Relaxed structures from a DFT study of a free-standing (112) film of 6 cation layers cut from anatase (I41/amd) TiO2; with 1 × (O replaced by 2 F) on each face per 29 Å² cell

They can include metastable forms, forms that only their symmetry keeps from distorting, and reference structures, such as a clean host or a free molecule. Many lattices were held, and may come from another functional. Learned potentials proposed many of the starting structures, and made any amorphous part.

A film (4 F, 22 O and 12 Ti atoms), relaxed in r2SCAN+rVV10:
38
Lattice="5.3382 0 0 0 5.4615 0 0 0 28.1" pbc="T T F"
F 0.099 1.99 7.017
F 1.712 0.015 7.117
O 2.717 2.827 7.316
Ti 1.459 1.785 8.127
Ti 2.648 4.314 8.342
O 2.676 0.705 9.219
O 1.366 3.468 9.246
O 4.118 4.165 9.481
O 0.053 1.413 9.619
Ti 4.039 0.437 10.485
Ti 5.311 3.08 10.625
O 3.96 2.151 11.5
O 5.319 4.836 11.54
O 2.684 0.071 11.92
O 1.324 2.802 11.923
Ti 1.345 4.558 12.847
Ti 2.645 1.768 12.923
O 1.318 0.797 13.85
O 2.649 3.521 13.869
O 4.006 1.495 14.227
O 5.336 4.218 14.248
Ti 5.308 0.458 15.25
Ti 4.008 3.247 15.173
O 5.327 2.214 16.176
O 3.966 4.946 16.174
O 1.333 0.18 16.558
O 2.692 2.865 16.595
Ti 1.34 1.937 17.473
Ti 2.614 4.58 17.611
O 1.264 3.603 18.479
O 2.533 0.851 18.616
O 5.288 1.55 18.856
O 3.981 4.315 18.872
Ti 4.002 0.706 19.756
Ti 5.19 3.235 19.969
O 3.93 2.194 20.779
F 4.919 5.002 20.987
F 1.211 3.044 21.083

A film (4 F, 22 O and 12 Ti atoms), relaxed in r2SCAN+rVV10:
38
Lattice="5.3382 0 0 0 5.4615 0 0 0 28" pbc="T T F"
F 3.918 4.729 6.985
F 2.312 2.751 7.08
O 1.303 0.107 7.276
Ti 2.555 4.521 8.093
Ti 1.368 1.592 8.301
O 2.64 0.743 9.216
O 1.33 3.441 9.174
O 5.229 1.441 9.434
O 3.956 4.151 9.583
Ti 5.309 3.167 10.452
Ti 4.044 0.364 10.575
O 4.03 2.108 11.499
O 0.06 4.893 11.451
O 2.704 0.064 11.891
O 1.336 2.815 11.872
Ti 2.662 1.812 12.831
Ti 1.369 4.52 12.851
O 1.335 0.793 13.798
O 2.665 3.53 13.834
O 4.004 1.498 14.207
O 5.333 4.224 14.17
Ti 5.332 0.481 15.174
Ti 4.04 3.233 15.152
O 0.04 2.229 16.11
O 4.009 4.938 16.136
O 1.363 0.182 16.506
O 2.733 2.861 16.553
Ti 1.38 1.926 17.426
Ti 2.645 4.586 17.555
O 1.289 3.602 18.419
O 2.568 0.852 18.567
O 5.314 1.547 18.782
O 3.997 4.307 18.838
Ti 4.048 0.698 19.701
Ti 5.236 3.23 19.911
O 3.985 2.18 20.73
F 5.022 5.006 20.908
F 1.261 3.004 21.015

A film (4 F, 22 O and 12 Ti atoms), relaxed in r2SCAN+rVV10:
38
Lattice="5.3382 0 0 0 5.4615 0 0 0 28.1" pbc="T T F"
F 0.086 2.009 7.017
F 1.664 0.008 7.129
O 2.703 2.832 7.306
Ti 1.448 1.786 8.122
Ti 2.638 4.315 8.336
O 2.685 0.708 9.2
O 1.365 3.467 9.247
O 4.112 4.16 9.475
O 0.057 1.41 9.615
Ti 4.04 0.431 10.476
Ti 5.308 3.082 10.617
O 3.957 2.149 11.49
O 5.322 4.833 11.529
O 2.685 0.069 11.906
O 1.321 2.795 11.918
Ti 1.354 4.549 12.842
Ti 2.647 1.774 12.906
O 1.329 0.793 13.842
O 2.658 3.517 13.855
O 4.011 1.492 14.212
O 0 4.221 14.232
Ti 5.313 0.474 15.217
Ti 4.026 3.235 15.176
O 0.018 2.217 16.146
O 3.969 4.951 16.15
O 1.335 0.166 16.547
O 2.691 2.867 16.587
Ti 1.372 1.875 17.486
Ti 2.649 4.589 17.571
O 1.33 3.592 18.544
O 2.565 0.816 18.606
O 5.289 1.532 18.764
O 4.024 4.291 18.797
Ti 4.157 0.577 19.689
Ti 0.068 3.402 19.981
F 3.942 2.225 20.729
O 5.203 4.986 20.804
F 1.195 2.592 21.083
